Relaxed structures from a DFT study of interstitial H at the metastable form of the coincidence interface of C54 TiSi2(001) with N-terminated TiN(111)

They can include metastable forms and reference structures, such as a clean host or a free molecule. Learned potentials proposed many of the starting structures, and made any amorphous part.

A periodic cell (HN76Si80Ti97), relaxed in r2SCAN with the first 59 atoms held:
254
Lattice="11.873 4.1324 0 2.3153 12.3972 0 0.2345 0.0124 21.0248" pbc="T T T"
Ti 6.356 7.856 17.347
Ti 3.435 8.077 17.347
Ti 5.11 10.427 17.323
Ti 6.681 12.847 17.29
Ti 1.513 0.639 17.364
Ti 5.979 2.877 17.383
Ti 3.102 3.053 17.412
Ti 10.534 5.026 17.408
Ti 7.616 5.262 17.356
Ti 4.733 5.464 17.391
Ti 12.098 7.407 17.391
Ti 9.21 7.651 17.359
Ti 10.799 10.035 17.421
Ti 7.928 10.238 17.39
Ti 2.23 10.663 17.45
Ti 9.538 12.677 17.424
Ti 11.206 15.053 17.409
Ti 1.791 5.681 17.458
Ti 12.423 12.433 17.457
N 4.486 2.087 18.432
N 7.726 6.929 18.438
N 1.609 2.26 18.488
N 6.113 4.529 18.548
N 10.602 6.675 18.456
N 1.984 7.333 18.47
N 6.452 9.472 18.51
N 5.291 12.108 18.544
N 3.703 9.65 18.623
N 10.833 11.763 18.592
N 7.948 11.984 18.611
N 9.711 14.342 18.601
N 14.264 16.41 18.648
N 9.004 4.4 18.669
N 12.093 9.033 18.698
N 9.258 9.31 18.657
N 12.606 14.183 18.709
N 4.814 7.095 19.03
N 3.217 4.712 19.062
Si 6.618 12.36 19.894
Si 4.128 8.533 19.989
Ti 9.077 11.016 20.009
Ti 4.155 11.219 19.973
Si 8.97 5.514 20.142
Si 1.839 1.852 20.22
Ti 4.311 2.91 20.194
Si 4.253 5.746 20.193
Ti 6.744 7.011 20.166
Ti 11.431 7.12 20.215
Si 9.136 8.355 20.225
Si 6.536 9.832 20.239
Si 9.004 14.188 20.235
Ti 11.276 15.274 20.156
Si 6.627 4.293 20.251
Si 11.645 4.557 20.297
Si 11.561 9.672 20.328
Si 11.361 12.067 20.288
Si 13.204 13.62 20.29
Si 1.997 4.238 20.426
Ti 1.834 7.019 20.368
Ti 2.794 9.058 1.208
Si 7.555 11.794 1.218
Ti 5.246 13.239 1.186
Ti 9.939 13.189 1.245
Ti 9.984 4.939 1.297
Ti 5.23 4.982 1.298
Si 5.198 7.701 1.306
Ti 7.585 9.057 1.25
Si 5.211 10.565 1.278
Si 2.768 11.769 1.29
Si 5.272 2.231 1.379
Si 0.551 2.26 1.425
Si 7.56 3.534 1.366
Si 2.889 3.575 1.405
Si 2.919 6.33 1.373
Si 7.681 6.358 1.372
Si 9.949 7.641 1.408
Si 9.974 10.425 1.35
Si 12.344 14.665 1.352
Ti 12.398 9.079 1.462
Si 12.28 11.754 1.513
Si 2.902 2.168 3.449
Ti 5.219 9.105 3.399
Si 2.871 10.471 3.442
Si 7.635 10.481 3.393
Si 5.155 11.838 3.381
Ti 7.583 13.188 3.427
Ti 0.487 0.793 3.463
Si 5.242 3.556 3.452
Si 9.961 3.557 3.512
Ti 7.629 4.938 3.5
Ti 2.859 4.965 3.497
Si 10.035 6.325 3.507
Si 5.287 6.37 3.455
Si 2.804 7.716 3.452
Si 7.605 7.681 3.466
Si 12.323 7.658 3.541
Ti 9.997 9.07 3.509
Si 9.925 11.808 3.454
Ti 12.332 13.233 3.507
Si 10.005 14.588 3.458
Si 12.396 10.475 3.572
Si 4.101 4.227 5.54
Si 6.452 8.424 5.53
Si 3.997 9.751 5.541
Ti 6.397 11.184 5.522
Si 4.071 12.567 5.543
Si 4.075 1.495 5.581
Ti 1.719 2.902 5.615
Ti 6.453 2.885 5.591
Si 8.861 4.242 5.634
Si 6.384 5.586 5.63
Ti 4.048 7.052 5.587
Si 8.742 9.789 5.57
Ti 11.132 11.148 5.639
Si 8.808 12.586 5.627
Si 1.649 5.592 5.667
Si 11.204 5.607 5.676
Ti 8.808 6.997 5.658
Si 1.709 8.408 5.657
Si 11.186 8.424 5.688
Si 11.094 13.847 5.665
Ti 13.538 15.26 5.656
Si 1.782 1.495 7.642
Si 4.079 5.554 7.551
Si 6.406 9.776 7.595
Ti 4.103 11.143 7.636
Ti 4.061 2.932 7.719
Ti 6.362 7.034 7.686
Si 8.526 8.461 7.689
Si 11.356 4.251 7.822
Si 8.85 5.5 7.825
Ti 1.75 6.946 7.8
Ti 11.174 7.04 7.818
Si 4.143 8.448 7.78
Si 11.374 9.781 7.792
Ti 8.734 11.109 7.761
Si 11.125 12.517 7.805
Si 6.455 12.562 7.773
Si 8.714 13.901 7.816
Ti 11.132 15.254 7.808
Si 1.644 4.216 7.896
Si 6.515 4.266 7.859
Si 13.392 13.844 7.861
H 3.13 6.334 8.956
Si 7.979 6.882 9.54
Si 9.707 9.321 9.459
Si 3.232 9.789 9.52
Si 5.839 11.005 9.689
Si 5.635 8.101 9.817
Ti 4.975 5.444 9.889
Ti 3.736 12.832 9.867
Ti 10.397 5.045 10.029
Si 9.418 11.88 10.013
Ti 12.427 12.52 10.034
Ti 6.028 2.836 10.056
Si 3.206 3.088 10.083
Si 1.747 5.771 10.122
Si 12.078 7.414 10.157
Si 11.188 15.077 10.29
N 6.228 9.517 10.77
N 1.664 2.424 10.923
N 3.154 4.753 10.91
N 4.895 7.129 11.108
N 12.341 8.998 11.064
N 10.853 11.767 11.092
N 5.213 12.066 11.067
N 4.432 2.222 11.155
N 11.84 4.123 11.153
N 9 4.226 11.235
N 6.11 4.495 11.183
N 10.749 6.714 11.195
N 7.79 6.918 11.236
N 1.867 7.252 11.161
N 9.41 9.284 11.183
N 3.468 9.683 11.227
N 8.161 11.929 11.231
N 12.446 14.136 11.225
N 9.755 14.367 11.198
Ti 3.053 1.352 12.348
Ti 7.878 8.603 12.317
Ti 6.604 11.204 12.314
Ti 3.654 11.392 12.343
Ti 7.479 3.656 12.445
Ti 9.162 5.973 12.385
Ti 6.257 6.159 12.379
Ti 3.318 6.449 12.358
Ti 10.718 8.348 12.412
Ti 4.916 8.796 12.376
Ti 2.014 8.983 12.383
Ti 12.241 10.755 12.431
Ti 8.168 13.593 12.36
Ti 12.763 15.743 12.44
Ti 4.61 3.832 12.484
Ti 1.756 4.026 12.507
Ti 12.029 5.722 12.473
Ti 9.48 10.954 12.456
Ti 10.986 13.377 12.501
N 1.526 0.658 13.626
N 5.991 2.865 13.648
N 3.111 3.052 13.645
N 4.72 5.491 13.632
N 1.837 5.685 13.645
N 9.221 7.649 13.619
N 6.341 7.862 13.585
N 3.433 8.06 13.622
N 7.937 10.233 13.605
N 5.071 10.446 13.581
N 6.691 12.847 13.606
N 10.524 5.03 13.657
N 7.64 5.268 13.665
N 12.126 7.428 13.655
N 10.828 10.012 13.691
N 2.202 10.646 13.66
N 12.418 12.4 13.668
N 9.548 12.644 13.688
N 11.2 15.042 13.699
Ti 7.711 6.919 14.845
Ti 8.062 11.903 14.835
Ti 5.173 12.099 14.821
Ti 4.481 2.159 14.868
Ti 1.627 2.351 14.89
Ti 9.02 4.305 14.899
Ti 6.109 4.532 14.927
Ti 3.239 4.746 14.912
Ti 10.633 6.703 14.897
Ti 4.843 7.107 14.855
Ti 1.955 7.304 14.923
Ti 12.22 9.086 14.912
Ti 9.331 9.316 14.874
Ti 6.449 9.508 14.861
Ti 3.574 9.718 14.869
Ti 12.579 14.062 14.931
Ti 9.686 14.32 14.921
Ti 14.198 16.461 14.92
Ti 10.953 11.688 14.965
N 2.994 1.402 16.1
N 7.508 3.582 16.144
N 12.008 5.739 16.134
N 9.125 5.976 16.133
N 6.211 6.185 16.133
N 10.719 8.385 16.144
N 7.823 8.579 16.102
N 4.96 8.768 16.089
N 6.574 11.17 16.067
N 3.707 11.371 16.137
N 8.182 13.594 16.107
N 4.599 3.81 16.152
N 1.735 4.018 16.159
N 3.335 6.39 16.169
N 2.071 8.993 16.164
N 12.327 10.75 16.197
N 9.423 10.985 16.17
N 11.058 13.376 16.177
N 12.711 15.739 16.17

A periodic cell (HN76Si80Ti97), relaxed in r2SCAN with the first 59 atoms held:
254
Lattice="11.873 4.1324 0 2.3153 12.3972 0 0.2345 0.0124 21.0248" pbc="T T T"
Ti 6.356 7.856 17.347
Ti 3.435 8.077 17.347
Ti 5.11 10.427 17.323
Ti 6.681 12.847 17.29
Ti 1.513 0.639 17.364
Ti 5.979 2.877 17.383
Ti 3.102 3.053 17.412
Ti 10.534 5.026 17.408
Ti 7.616 5.262 17.356
Ti 4.733 5.464 17.391
Ti 12.098 7.407 17.391
Ti 9.21 7.651 17.359
Ti 10.799 10.035 17.421
Ti 7.928 10.238 17.39
Ti 2.23 10.663 17.45
Ti 9.538 12.677 17.424
Ti 11.206 15.053 17.409
Ti 1.791 5.681 17.458
Ti 12.423 12.433 17.457
N 4.486 2.087 18.432
N 7.726 6.929 18.438
N 1.609 2.26 18.488
N 6.113 4.529 18.548
N 10.602 6.675 18.456
N 1.984 7.333 18.47
N 6.452 9.472 18.51
N 5.291 12.108 18.544
N 3.703 9.65 18.623
N 10.833 11.763 18.592
N 7.948 11.984 18.611
N 9.711 14.342 18.601
N 14.264 16.41 18.648
N 9.004 4.4 18.669
N 12.093 9.033 18.698
N 9.258 9.31 18.657
N 12.606 14.183 18.709
N 4.814 7.095 19.03
N 3.217 4.712 19.062
Si 6.618 12.36 19.894
Si 4.128 8.533 19.989
Ti 9.077 11.016 20.009
Ti 4.155 11.219 19.973
Si 8.97 5.514 20.142
Si 1.839 1.852 20.22
Ti 4.311 2.91 20.194
Si 4.253 5.746 20.193
Ti 6.744 7.011 20.166
Ti 11.431 7.12 20.215
Si 9.136 8.355 20.225
Si 6.536 9.832 20.239
Si 9.004 14.188 20.235
Ti 11.276 15.274 20.156
Si 6.627 4.293 20.251
Si 11.645 4.557 20.297
Si 11.561 9.672 20.328
Si 11.361 12.067 20.288
Si 13.204 13.62 20.29
Si 1.997 4.238 20.426
Ti 1.834 7.019 20.368
Ti 2.791 9.052 1.208
Ti 7.581 9.051 1.247
Si 7.552 11.79 1.216
Ti 5.243 13.236 1.185
Ti 9.934 13.186 1.248
Ti 9.979 4.935 1.296
Ti 5.226 4.976 1.3
Si 5.194 7.695 1.306
Si 9.971 10.416 1.344
Si 5.205 10.56 1.275
Si 2.763 11.764 1.289
Si 5.269 2.235 1.384
Si 0.548 2.255 1.426
Si 7.556 3.53 1.367
Si 2.884 3.571 1.407
Si 2.914 6.323 1.376
Si 7.678 6.352 1.372
Si 9.945 7.635 1.406
Si 12.339 14.661 1.353
Ti 12.394 9.073 1.46
Si 12.278 11.749 1.512
Ti 5.215 9.101 3.396
Si 2.865 10.464 3.442
Si 7.63 10.471 3.382
Si 5.144 11.836 3.374
Si 9.926 11.8 3.447
Ti 7.571 13.183 3.424
Ti 0.478 0.787 3.463
Si 2.896 2.164 3.455
Si 5.221 3.55 3.468
Si 9.947 3.553 3.511
Ti 7.62 4.934 3.5
Ti 2.858 4.956 3.504
Si 10.027 6.32 3.507
Si 5.28 6.366 3.455
Si 2.802 7.71 3.453
Si 7.6 7.675 3.464
Si 12.319 7.652 3.54
Ti 9.994 9.064 3.504
Ti 12.322 13.228 3.506
Si 9.989 14.587 3.468
Si 12.394 10.465 3.566
Si 6.441 8.41 5.529
Si 3.985 9.727 5.543
Ti 6.379 11.157 5.502
Si 4.06 12.55 5.542
Si 4.061 1.478 5.589
Ti 1.707 2.89 5.617
Ti 6.431 2.871 5.613
Si 8.843 4.235 5.638
Si 4.104 4.272 5.588
Si 6.372 5.581 5.625
Ti 4.035 7.037 5.593
Si 1.704 8.405 5.647
Si 8.734 9.779 5.56
Ti 11.131 11.138 5.626
Si 8.789 12.544 5.589
Ti 13.527 15.256 5.649
Si 1.641 5.585 5.664
Si 11.189 5.599 5.673
Ti 8.8 6.989 5.659
Si 11.177 8.408 5.685
Si 11.084 13.839 5.665
Si 1.765 1.478 7.635
Si 3.932 5.583 7.645
Si 6.385 9.766 7.589
Ti 4.067 11.118 7.637
Ti 4.055 2.91 7.72
Ti 6.359 7.026 7.686
Si 8.508 8.469 7.676
Si 6.407 12.472 7.736
Si 11.34 4.247 7.821
Si 6.473 4.312 7.846
Si 8.825 5.493 7.828
Ti 1.681 6.961 7.772
Ti 11.159 7.024 7.818
Si 4.116 8.383 7.813
Si 11.353 9.755 7.778
Ti 8.726 11.112 7.757
Si 11.17 12.471 7.797
Si 8.883 13.806 7.775
Ti 11.107 15.246 7.814
Si 1.645 4.215 7.912
Si 13.387 13.851 7.85
H 5.21 1.864 8.719
Si 8 6.905 9.539
Si 9.692 9.313 9.457
Si 3.209 9.74 9.523
Si 5.792 10.985 9.689
Si 5.641 8.094 9.815
Ti 4.969 5.455 9.904
Ti 3.729 12.836 9.866
Ti 10.395 5.044 10.032
Si 9.416 11.879 10.01
Ti 12.441 12.517 10.032
Ti 6.052 2.865 10.061
Si 3.191 3.094 10.084
Si 1.77 5.771 10.104
Si 12.08 7.425 10.152
Si 11.198 15.074 10.296
N 6.22 9.517 10.763
N 1.659 2.424 10.927
N 3.162 4.753 10.917
N 4.897 7.13 11.112
N 12.351 9.005 11.057
N 10.854 11.77 11.089
N 5.209 12.065 11.059
N 4.434 2.235 11.156
N 11.839 4.125 11.154
N 9.004 4.226 11.24
N 6.124 4.503 11.185
N 10.75 6.717 11.193
N 7.792 6.923 11.235
N 1.88 7.251 11.166
N 9.409 9.287 11.183
N 3.471 9.685 11.232
N 8.162 11.931 11.228
N 12.452 14.136 11.228
N 9.761 14.374 11.208
Ti 3.053 1.353 12.344
Ti 7.88 8.603 12.323
Ti 6.605 11.207 12.31
Ti 3.653 11.392 12.344
Ti 9.165 5.977 12.384
Ti 6.261 6.161 12.386
Ti 3.318 6.45 12.362
Ti 10.72 8.35 12.41
Ti 4.915 8.795 12.375
Ti 2.017 8.983 12.386
Ti 12.243 10.755 12.42
Ti 8.168 13.6 12.351
Ti 12.767 15.747 12.444
Ti 7.482 3.658 12.452
Ti 4.614 3.837 12.479
Ti 1.757 4.03 12.507
Ti 12.031 5.727 12.47
Ti 9.482 10.957 12.453
Ti 10.99 13.377 12.501
N 1.529 0.661 13.624
N 5.992 2.866 13.649
N 3.113 3.055 13.644
N 4.721 5.493 13.636
N 1.838 5.686 13.645
N 9.223 7.652 13.62
N 6.343 7.865 13.588
N 3.435 8.061 13.626
N 7.938 10.236 13.604
N 5.073 10.448 13.58
N 6.693 12.85 13.602
N 10.525 5.033 13.658
N 7.643 5.271 13.669
N 12.128 7.431 13.654
N 10.83 10.014 13.688
N 2.204 10.647 13.662
N 12.419 12.4 13.668
N 9.548 12.646 13.686
N 11.202 15.042 13.702
Ti 7.713 6.921 14.848
Ti 8.063 11.905 14.834
Ti 5.175 12.102 14.821
Ti 4.482 2.16 14.866
Ti 1.626 2.352 14.891
Ti 9.021 4.306 14.902
Ti 6.11 4.532 14.929
Ti 3.24 4.747 14.914
Ti 10.634 6.705 14.896
Ti 4.845 7.109 14.857
Ti 1.955 7.305 14.923
Ti 12.221 9.088 14.911
Ti 9.331 9.318 14.874
Ti 6.45 9.511 14.863
Ti 3.575 9.72 14.87
Ti 12.58 14.063 14.932
Ti 9.687 14.32 14.921
Ti 14.2 16.463 14.92
Ti 10.955 11.688 14.965
N 2.994 1.403 16.1
N 7.509 3.582 16.145
N 12.008 5.74 16.135
N 9.126 5.976 16.134
N 6.211 6.186 16.134
N 10.72 8.386 16.144
N 7.824 8.58 16.102
N 4.96 8.769 16.09
N 6.574 11.172 16.067
N 3.708 11.372 16.137
N 8.182 13.594 16.106
N 4.6 3.809 16.152
N 1.735 4.019 16.158
N 3.336 6.391 16.17
N 2.072 8.993 16.165
N 12.327 10.75 16.197
N 9.424 10.987 16.169
N 11.059 13.376 16.177
N 12.713 15.739 16.17

A periodic cell (HN76Si80Ti97), relaxed in r2SCAN with the first 59 atoms held:
254
Lattice="11.873 4.1324 0 2.3153 12.3972 0 0.2345 0.0124 21.0248" pbc="T T T"
Ti 6.356 7.856 17.347
Ti 3.435 8.077 17.347
Ti 5.11 10.427 17.323
Ti 6.681 12.847 17.29
Ti 1.513 0.639 17.364
Ti 5.979 2.877 17.383
Ti 3.102 3.053 17.412
Ti 10.534 5.026 17.408
Ti 7.616 5.262 17.356
Ti 4.733 5.464 17.391
Ti 12.098 7.407 17.391
Ti 9.21 7.651 17.359
Ti 10.799 10.035 17.421
Ti 7.928 10.238 17.39
Ti 2.23 10.663 17.45
Ti 9.538 12.677 17.424
Ti 11.206 15.053 17.409
Ti 1.791 5.681 17.458
Ti 12.423 12.433 17.457
N 4.486 2.087 18.432
N 7.726 6.929 18.438
N 1.609 2.26 18.488
N 6.113 4.529 18.548
N 10.602 6.675 18.456
N 1.984 7.333 18.47
N 6.452 9.472 18.51
N 5.291 12.108 18.544
N 3.703 9.65 18.623
N 10.833 11.763 18.592
N 7.948 11.984 18.611
N 9.711 14.342 18.601
N 14.264 16.41 18.648
N 9.004 4.4 18.669
N 12.093 9.033 18.698
N 9.258 9.31 18.657
N 12.606 14.183 18.709
N 4.814 7.095 19.03
N 3.217 4.712 19.062
Si 6.618 12.36 19.894
Si 4.128 8.533 19.989
Ti 9.077 11.016 20.009
Ti 4.155 11.219 19.973
Si 8.97 5.514 20.142
Si 1.839 1.852 20.22
Ti 4.311 2.91 20.194
Si 4.253 5.746 20.193
Ti 6.744 7.011 20.166
Ti 11.431 7.12 20.215
Si 9.136 8.355 20.225
Si 6.536 9.832 20.239
Si 9.004 14.188 20.235
Ti 11.276 15.274 20.156
Si 6.627 4.293 20.251
Si 11.645 4.557 20.297
Si 11.561 9.672 20.328
Si 11.361 12.067 20.288
Si 13.204 13.62 20.29
Si 1.997 4.238 20.426
Ti 1.834 7.019 20.368
Ti 2.792 9.06 1.208
Ti 7.583 9.06 1.25
Si 7.552 11.794 1.213
Ti 5.242 13.241 1.188
Ti 9.936 13.19 1.246
Ti 9.981 4.942 1.295
Ti 5.228 4.986 1.296
Si 5.194 7.705 1.304
Si 5.209 10.568 1.278
Si 2.764 11.77 1.292
Si 5.269 2.24 1.38
Si 0.548 2.262 1.427
Si 7.558 3.537 1.364
Si 2.888 3.585 1.402
Si 2.915 6.332 1.376
Si 7.679 6.36 1.369
Si 9.946 7.645 1.408
Si 9.974 10.424 1.35
Si 12.341 14.668 1.351
Ti 12.395 9.081 1.46
Si 12.278 11.755 1.513
Si 2.871 2.177 3.437
Ti 5.207 9.108 3.398
Si 2.87 10.473 3.446
Si 7.627 10.485 3.393
Si 5.145 11.842 3.387
Ti 7.578 13.189 3.415
Ti 0.475 0.795 3.468
Si 5.219 3.566 3.454
Si 9.95 3.562 3.508
Ti 7.617 4.942 3.497
Ti 2.85 4.966 3.502
Si 10.024 6.329 3.508
Si 5.277 6.377 3.453
Si 2.796 7.72 3.453
Si 7.603 7.683 3.459
Si 12.307 7.664 3.54
Ti 9.984 9.074 3.513
Si 9.915 11.808 3.454
Ti 12.32 13.238 3.505
Si 9.992 14.592 3.458
Si 12.381 10.476 3.571
Si 4.067 1.554 5.515
Si 6.438 8.399 5.513
Ti 6.387 11.181 5.525
Ti 1.7 2.912 5.611
Ti 6.434 2.897 5.585
Si 8.842 4.242 5.632
Si 4.102 4.29 5.582
Si 6.367 5.588 5.622
Ti 4.027 7.044 5.59
Si 1.696 8.418 5.647
Si 3.986 9.735 5.557
Si 8.727 9.8 5.579
Ti 11.12 11.159 5.641
Si 4.052 12.567 5.558
Si 8.791 12.59 5.629
Ti 13.527 15.266 5.649
Si 1.633 5.602 5.663
Si 11.183 5.61 5.677
Ti 8.798 7.002 5.661
Si 11.173 8.427 5.692
Si 11.073 13.851 5.663
Si 1.708 1.527 7.647
Si 3.925 5.589 7.644
Si 6.336 9.696 7.552
Si 6.353 12.689 7.603
Ti 4.036 2.919 7.709
Ti 6.353 7.025 7.683
Si 8.497 8.475 7.686
Ti 4.108 11.132 7.658
Si 11.343 4.244 7.822
Si 6.462 4.276 7.849
Si 8.821 5.494 7.824
Ti 1.67 6.978 7.771
Ti 11.138 7.043 7.823
Si 4.097 8.366 7.823
Si 11.351 9.777 7.792
Ti 8.656 11.131 7.79
Si 11.088 12.516 7.818
Si 8.696 13.914 7.803
Si 13.353 13.851 7.839
Ti 11.102 15.258 7.808
Si 1.639 4.227 7.915
H 7.154 11.601 9.11
Si 7.994 6.893 9.537
Si 9.689 9.317 9.461
Si 3.166 9.728 9.518
Si 5.753 10.935 9.707
Si 5.64 8.067 9.817
Ti 4.97 5.438 9.901
Ti 3.749 12.839 9.869
Ti 10.398 5.042 10.03
Si 9.445 11.882 10.026
Ti 12.439 12.52 10.024
Ti 6.029 2.835 10.057
Si 3.194 3.093 10.078
Si 1.77 5.771 10.103
Si 12.084 7.426 10.153
Si 11.19 15.073 10.289
N 6.213 9.496 10.753
N 1.662 2.423 10.925
N 3.163 4.75 10.916
N 11.845 4.123 11.15
N 4.894 7.117 11.115
N 12.352 9.004 11.06
N 10.869 11.757 11.107
N 5.22 12.053 11.06
N 4.433 2.22 11.15
N 9.003 4.223 11.235
N 6.118 4.489 11.183
N 10.752 6.715 11.191
N 7.791 6.918 11.234
N 1.881 7.249 11.167
N 9.409 9.284 11.188
N 3.472 9.681 11.226
N 12.448 14.136 11.225
N 9.758 14.363 11.196
N 8.188 11.932 11.255
Ti 3.058 1.352 12.348
Ti 7.883 8.596 12.325
Ti 6.613 11.209 12.321
Ti 3.656 11.389 12.339
Ti 7.483 3.652 12.447
Ti 9.166 5.972 12.383
Ti 6.261 6.152 12.384
Ti 3.319 6.446 12.361
Ti 10.723 8.345 12.411
Ti 4.914 8.79 12.373
Ti 2.019 8.982 12.384
Ti 12.249 10.75 12.423
Ti 8.173 13.594 12.362
Ti 12.768 15.744 12.439
Ti 4.613 3.831 12.479
Ti 1.759 4.026 12.507
Ti 12.032 5.723 12.469
Ti 9.486 10.95 12.466
Ti 10.993 13.377 12.502
N 1.529 0.657 13.623
N 5.994 2.864 13.65
N 3.114 3.05 13.644
N 4.722 5.488 13.634
N 1.84 5.682 13.647
N 9.224 7.647 13.62
N 6.343 7.861 13.586
N 3.435 8.058 13.624
N 7.941 10.231 13.609
N 5.074 10.444 13.578
N 6.695 12.846 13.608
N 10.527 5.03 13.655
N 7.644 5.266 13.666
N 12.13 7.427 13.654
N 10.835 10.01 13.692
N 2.205 10.645 13.659
N 12.421 12.398 13.667
N 9.554 12.643 13.692
N 11.204 15.04 13.7
Ti 7.713 6.917 14.847
Ti 8.065 11.902 14.836
Ti 5.175 12.098 14.821
Ti 4.484 2.156 14.867
Ti 1.628 2.349 14.891
Ti 9.022 4.303 14.898
Ti 6.111 4.529 14.928
Ti 3.242 4.743 14.913
Ti 10.635 6.702 14.896
Ti 4.846 7.106 14.855
Ti 1.957 7.303 14.922
Ti 12.223 9.084 14.913
Ti 9.333 9.314 14.876
Ti 6.453 9.507 14.863
Ti 3.577 9.718 14.868
Ti 12.581 14.062 14.931
Ti 9.689 14.319 14.923
Ti 14.199 16.46 14.919
Ti 10.958 11.687 14.968
N 2.995 1.401 16.099
N 7.51 3.582 16.145
N 12.008 5.738 16.134
N 9.127 5.974 16.134
N 6.212 6.184 16.134
N 10.721 8.383 16.145
N 7.825 8.578 16.103
N 4.96 8.768 16.089
N 6.575 11.17 16.067
N 3.708 11.371 16.137
N 8.184 13.593 16.108
N 4.6 3.808 16.152
N 1.736 4.017 16.159
N 3.336 6.389 16.169
N 2.073 8.992 16.164
N 12.329 10.749 16.198
N 9.425 10.985 16.171
N 11.06 13.376 16.178
N 12.713 15.739 16.17
